Relaxed crystal structures

Ca2Fe2Si2N (C2/m), relaxed in r2SCAN:
{"group": "C2/m", "cell": {"a": 10.851, "b": 3.913, "c": 6.982, "beta": 130.61}, "sites": [["Ca", "4i", 0.4363, 0, 0.7132], ["Fe", "4i", 0.1975, 0, 0.0879], ["Si", "4i", 0.1495, 0, 0.704], ["N", "2a", 0, 0, 0]]}

Y2FeGe6 (Amm2), relaxed in r2SCAN:
{"group": "Amm2", "cell": {"a": 4.126, "b": 4.008, "c": 21.35}, "sites": [["Y", "2b", 0.5, 0, 0.168], ["Y", "2b", 0.5, 0, 0.8305], ["Fe", "2a", 0, 0, 0.3952], ["Ge", "2a", 0, 0, 0.2847], ["Ge", "2a", 0, 0, 0.7101], ["Ge", "2a", 0, 0, 0.0658], ["Ge", "2a", 0, 0, 0.9497], ["Ge", "2b", 0.5, 0, 0.4468], ["Ge", "2b", 0.5, 0, 0.5628]]}

Ba8LaFe (P-3m1), relaxed in r2SCAN:
{"group": "P-3m1", "cell": {"a": 4.524, "c": 66.539}, "sites": [["Fe", "2d", "1/3", "2/3", -0.0002], ["La", "2c", 0, 0, 0.0262], ["Ba", "2d", "1/3", "2/3", 0.0792], ["Ba", "2d", "2/3", "1/3", 0.1365], ["Ba", "2c", 0, 0, 0.1932], ["Ba", "2d", "1/3", "2/3", 0.2484], ["Ba", "2d", "2/3", "1/3", 0.3035], ["Ba", "2c", 0, 0, 0.3606], ["Ba", "2d", "1/3", "2/3", 0.4176], ["Ba", "2d", "2/3", "1/3", 0.4728]]}

Ba8LaFe (P-3m1), relaxed in PBEsol:
{"group": "P-3m1", "cell": {"a": 4.198, "c": 63.875}, "sites": [["Fe", "2d", "1/3", "2/3", 0.0003], ["La", "2c", 0, 0, 0.028], ["Ba", "2d", "1/3", "2/3", 0.0815], ["Ba", "2d", "2/3", "1/3", 0.1375], ["Ba", "2c", 0, 0, 0.1933], ["Ba", "2d", "1/3", "2/3", 0.2491], ["Ba", "2d", "2/3", "1/3", 0.3048], ["Ba", "2c", 0, 0, 0.3605], ["Ba", "2d", "1/3", "2/3", 0.4164], ["Ba", "2d", "2/3", "1/3", 0.4722]]}

Rb8LaFe (P-3m1), relaxed in r2SCAN:
{"group": "P-3m1", "cell": {"a": 4.69, "c": 76.399}, "sites": [["Fe", "2d", "1/3", "2/3", -0.0001], ["La", "2c", 0, 0, 0.0222], ["Rb", "2d", "1/3", "2/3", 0.0721], ["Rb", "2d", "2/3", "1/3", 0.1297], ["Rb", "2c", 0, 0, 0.1867], ["Rb", "2d", "1/3", "2/3", 0.2438], ["Rb", "2d", "2/3", "1/3", 0.3007], ["Rb", "2c", 0, 0, 0.3577], ["Rb", "2d", "1/3", "2/3", 0.4146], ["Rb", "2d", "2/3", "1/3", 0.4715]]}

Cs8LaFe (P-3m1), relaxed in r2SCAN:
{"group": "P-3m1", "cell": {"a": 4.89, "c": 83.017}, "sites": [["Fe", "2d", "1/3", "2/3", 0], ["La", "2c", 0, 0, 0.02], ["Cs", "2d", "1/3", "2/3", 0.0668], ["Cs", "2d", "2/3", "1/3", 0.1256], ["Cs", "2c", 0, 0, 0.1833], ["Cs", "2d", "1/3", "2/3", 0.2406], ["Cs", "2d", "2/3", "1/3", 0.2988], ["Cs", "2c", 0, 0, 0.3559], ["Cs", "2d", "1/3", "2/3", 0.4133], ["Cs", "2d", "2/3", "1/3", 0.4716]]}

Rb8LaFe (Fmmm), relaxed in r2SCAN:
{"group": "Fmmm", "cell": {"a": 4.783, "b": 7.948, "c": 153.404}, "sites": [["Fe", "8h", 0, 0.3338, 0], ["La", "8i", 0, 0, 0.0111], ["Rb", "8i", 0, 0, 0.5364], ["Rb", "8i", 0, 0, 0.0651], ["Rb", "8i", 0, 0, 0.5935], ["Rb", "8i", 0, 0, 0.122], ["Rb", "8i", 0, 0, 0.6505], ["Rb", "8i", 0, 0, 0.1789], ["Rb", "8i", 0, 0, 0.7074], ["Rb", "8i", 0, 0, 0.2358]]}

Rb8LaFe (Cmcm), relaxed in r2SCAN:
{"group": "Cmcm", "cell": {"a": 4.577, "b": 140.247, "c": 4.641}, "sites": [["Fe", "4c", 0, 0.0034, 0.25], ["La", "4c", 0, 0.49, 0.25], ["Rb", "4c", 0, 0.0332, 0.25], ["Rb", "4c", 0, 0.4378, 0.25], ["Rb", "4c", 0, 0.0911, 0.25], ["Rb", "4c", 0, 0.3801, 0.25], ["Rb", "4c", 0, 0.1489, 0.25], ["Rb", "4c", 0, 0.3224, 0.25], ["Rb", "4c", 0, 0.2067, 0.25], ["Rb", "4c", 0, 0.2645, 0.25]]}
